Relaxed structures: Fm-3m Al(100) on Fm-3m ThN(100)

17 cells of Al(100) on 10 of ThN(100), with [053] along [01-2]; the film is strained by −0.5% and −0.5% in the plane and +0.7% along its normal. The learned potential PET-MAD placed the film on the substrate, for up to three pairs of terminations. DFT then relaxed up to 6 Å on each side of the interface, with the rest of the substrate held and the rest of the film rigid, and the same atoms of each slab alone.

The interface (Al102N50Th50), relaxed in r2SCAN+rVV10:
202
Lattice="3.649 10.947 0 -10.947 3.649 0 0 0 38.4" pbc="T T F"
Th -7.295 3.646 7.61
Th -3.647 3.646 7.61
Th 0.002 3.646 7.61
Th -7.295 7.295 7.61
Th -3.647 7.295 7.61
Th 0.003 7.295 7.61
Th -7.295 10.944 7.61
Th -3.647 10.944 7.61
Th 0.002 10.944 7.61
Th -7.296 14.593 7.61
N -5.468 1.828 7.678
N -1.819 1.828 7.678
N -9.117 5.477 7.678
N -5.468 5.477 7.678
N -1.819 5.477 7.678
N -9.117 9.126 7.678
N -5.468 9.126 7.678
N -1.819 9.126 7.678
N 1.83 9.126 7.678
N -5.468 12.775 7.678
N -10.944 3.65 9.988
N -7.295 3.65 9.988
N -3.646 3.65 9.988
N 0.003 3.65 9.988
N -7.295 7.298 9.988
N -3.646 7.299 9.988
N 0.003 7.299 9.988
N -7.295 10.947 9.988
N -3.646 10.947 9.988
N 0.003 10.948 9.988
Th -1.822 1.822 10.129
Th -9.12 5.471 10.129
Th -5.471 5.471 10.129
Th -1.822 5.471 10.129
Th -9.12 9.12 10.129
Th -5.471 9.12 10.129
Th -1.822 9.12 10.129
Th 1.827 9.12 10.129
Th -5.471 12.769 10.129
Th -1.822 12.769 10.129
Th 0 0 12.633
N -5.473 1.825 12.633
N -1.825 1.825 12.633
Th -7.298 3.649 12.633
Th -3.649 3.649 12.633
Th 0 3.649 12.633
N -9.123 5.473 12.633
N -5.473 5.473 12.633
N -1.825 5.474 12.633
N 1.825 5.474 12.633
Th -7.298 7.298 12.633
Th -3.649 7.298 12.633
Th 0 7.298 12.633
N -5.474 9.123 12.633
N -1.824 9.123 12.633
N 1.825 9.123 12.633
Th -7.298 10.947 12.633
Th -3.649 10.947 12.633
Th 0 10.947 12.633
N -5.473 12.771 12.633
Th -5.466 1.827 15.155
Th -1.822 1.82 15.175
Th -9.127 5.483 15.178
Th -5.487 5.477 15.161
Th -1.83 5.467 15.166
Th 1.823 5.481 15.18
Th -5.476 9.135 15.212
Th -1.835 9.119 15.212
Th 1.815 9.123 15.175
Th -5.477 12.787 15.158
N -3.654 7.291 15.308
N -3.65 10.959 15.275
N -0.004 0.01 15.374
N -3.654 3.649 15.371
N -0.003 3.648 15.374
N -7.3 3.664 15.372
N -7.309 7.311 15.377
N -0.004 7.3 15.383
N 0.006 10.946 15.367
N -7.305 10.959 15.37
N -5.412 1.907 17.503
N -1.825 1.862 17.511
N -5.525 5.417 17.505
N -1.76 5.413 17.506
N 1.771 5.428 17.517
N -9.144 5.494 17.512
N 1.843 9.152 17.515
N -5.535 12.869 17.503
N -5.499 9.146 17.732
N -1.824 9.102 17.732
Th -3.689 7.247 17.814
Th -3.632 11.018 17.776
Th -3.68 3.618 17.896
Th -7.28 3.663 17.893
Th -0.025 3.659 17.907
Th -7.321 7.325 17.896
Th -0.018 7.272 17.9
Th 0.007 10.939 17.888
Th -7.285 11.015 17.89
Th -7.274 14.586 17.911
Al -2.085 9.137 19.722
Al -5.26 9.232 19.723
Al -2.114 11.846 20.634
Al -4.944 12.012 20.611
Al -2.453 6.496 20.719
Al -5.309 6.639 20.724
Al -5.535 3.78 20.819
Al 0.444 9.003 20.793
Al -7.821 9.523 20.786
Al -7.708 12.438 20.823
Al -2.664 3.678 20.932
Al -8.424 3.93 20.887
Al 0.326 6.098 20.881
Al -8.152 6.723 20.913
Al 0.695 11.847 20.876
Al -0.212 0.641 21.004
Al 0.062 3.347 21.052
Al -3.804 7.917 22.738
Al -3.619 10.644 22.719
Al -4.288 2.313 22.843
Al -7.051 2.48 22.798
Al -4.043 5.122 22.828
Al -6.803 5.284 22.84
Al 1.772 7.462 22.834
Al -1.035 7.716 22.799
Al -6.563 8.095 22.802
Al -0.858 10.464 22.785
Al -6.38 10.854 22.783
Al -1.489 2.099 22.941
Al -1.252 4.935 22.895
Al -9.595 5.499 22.938
Al -9.361 8.332 22.897
Al 1.943 10.233 22.873
Al -6.185 13.628 22.866
Al -2.553 6.412 24.849
Al -5.316 6.608 24.844
Al -2.326 9.179 24.814
Al -5.102 9.388 24.815
Al -2.12 11.951 24.834
Al -4.883 12.154 24.837
Al -0.171 0.57 24.878
Al 0.039 3.393 24.877
Al -2.775 3.598 24.878
Al -5.543 3.805 24.866
Al -8.307 4.01 24.874
Al 0.247 6.194 24.869
Al -8.091 6.822 24.872
Al 0.467 8.955 24.861
Al -7.892 9.616 24.864
Al 0.661 11.734 24.87
Al -7.678 12.377 24.865
Al -1.462 2.091 26.849
Al -4.252 2.306 26.849
Al -7.043 2.52 26.849
Al 1.543 4.667 26.849
Al -1.247 4.881 26.849
Al -4.037 5.096 26.849
Al -6.828 5.311 26.849
Al -9.618 5.526 26.849
Al 1.758 7.457 26.849
Al -1.032 7.672 26.849
Al -3.823 7.887 26.849
Al -6.613 8.101 26.849
Al 1.973 10.248 26.849
Al -0.818 10.462 26.849
Al -3.608 10.677 26.849
Al -6.399 10.892 26.849
Al -6.184 13.682 26.849
Al -0.176 0.587 28.871
Al 0.039 3.378 28.871
Al -2.752 3.593 28.871
Al -5.542 3.807 28.871
Al -8.332 4.022 28.871
Al 0.253 6.168 28.871
Al -2.537 6.383 28.871
Al -5.327 6.598 28.871
Al -8.118 6.812 28.871
Al 0.468 8.959 28.871
Al -2.322 9.173 28.871
Al -5.113 9.388 28.871
Al -7.903 9.603 28.871
Al 0.683 11.749 28.871
Al -2.108 11.964 28.871
Al -4.898 12.178 28.871
Al -7.689 12.393 28.871
Al -1.464 2.088 30.908
Al -4.254 2.303 30.908
Al -7.044 2.518 30.908
Al 1.542 4.664 30.908
Al -1.249 4.879 30.908
Al -4.039 5.093 30.908
Al -6.83 5.308 30.908
Al -9.62 5.522 30.908
Al 1.756 7.454 30.908
Al -1.034 7.669 30.908
Al -3.825 7.884 30.908
Al -6.615 8.098 30.908
Al 1.971 10.245 30.908
Al -0.82 10.459 30.908
Al -3.61 10.674 30.908
Al -6.4 10.889 30.908
Al -6.186 13.679 30.908

The strained slab of Fm-3m Al(100) alone (Al102), relaxed in r2SCAN+rVV10:
102
Lattice="3.649 10.947 0 -10.947 3.649 0 0 0 24" pbc="T T F"
Al -0.182 0.603 6.852
Al 0.032 3.393 6.852
Al -2.758 3.608 6.852
Al -5.548 3.822 6.852
Al -8.339 4.037 6.852
Al 0.247 6.184 6.852
Al -2.543 6.398 6.852
Al -5.334 6.613 6.852
Al -8.124 6.827 6.852
Al 0.462 8.974 6.852
Al -2.329 9.189 6.852
Al -5.119 9.403 6.852
Al -7.91 9.618 6.852
Al 0.676 11.764 6.852
Al -2.114 11.979 6.852
Al -4.905 12.194 6.852
Al -7.695 12.408 6.852
Al -1.47 2.105 8.936
Al -4.261 2.32 8.936
Al -7.051 2.535 8.936
Al 1.535 4.681 8.936
Al -1.256 4.896 8.936
Al -4.046 5.11 8.936
Al -6.836 5.325 8.936
Al -9.627 5.54 8.936
Al 1.75 7.471 8.936
Al -1.041 7.686 8.936
Al -3.831 7.901 8.936
Al -6.622 8.115 8.936
Al 1.964 10.262 8.936
Al -0.826 10.476 8.936
Al -3.617 10.691 8.936
Al -6.407 10.906 8.936
Al -6.192 13.696 8.936
Al -0.182 0.603 11.009
Al 0.032 3.393 11.009
Al -2.758 3.608 11.009
Al -5.548 3.823 11.009
Al -8.339 4.037 11.009
Al 0.247 6.184 11.009
Al -2.543 6.398 11.009
Al -5.334 6.613 11.009
Al -8.124 6.828 11.009
Al 0.462 8.974 11.009
Al -2.329 9.189 11.009
Al -5.119 9.403 11.009
Al -7.909 9.618 11.009
Al 0.676 11.764 11.009
Al -2.114 11.979 11.009
Al -4.904 12.194 11.009
Al -7.695 12.408 11.009
Al -1.47 2.106 13.014
Al -4.26 2.32 13.014
Al -7.051 2.535 13.014
Al 1.535 4.681 13.014
Al -1.255 4.896 13.014
Al -4.046 5.111 13.014
Al -6.836 5.325 13.014
Al -9.627 5.54 13.014
Al 1.75 7.472 13.014
Al -1.041 7.686 13.014
Al -3.831 7.901 13.014
Al -6.621 8.116 13.014
Al 1.964 10.262 13.014
Al -0.826 10.477 13.014
Al -3.616 10.691 13.014
Al -6.407 10.906 13.014
Al -6.192 13.697 13.014
Al -0.184 0.602 15.036
Al 0.03 3.392 15.036
Al -2.76 3.607 15.036
Al -5.55 3.821 15.036
Al -8.341 4.036 15.036
Al 0.245 6.183 15.036
Al -2.545 6.397 15.036
Al -5.336 6.612 15.036
Al -8.126 6.827 15.036
Al 0.46 8.973 15.036
Al -2.331 9.188 15.036
Al -5.121 9.402 15.036
Al -7.911 9.617 15.036
Al 0.674 11.763 15.036
Al -2.116 11.978 15.036
Al -4.906 12.193 15.036
Al -7.697 12.407 15.036
Al -1.472 2.103 17.073
Al -4.262 2.317 17.073
Al -7.053 2.532 17.073
Al 1.533 4.678 17.073
Al -1.257 4.893 17.073
Al -4.047 5.108 17.073
Al -6.838 5.322 17.073
Al -9.628 5.537 17.073
Al 1.748 7.469 17.073
Al -1.042 7.683 17.073
Al -3.833 7.898 17.073
Al -6.623 8.113 17.073
Al 1.963 10.259 17.073
Al -0.828 10.474 17.073
Al -3.618 10.688 17.073
Al -6.409 10.903 17.073
Al -6.194 13.694 17.073
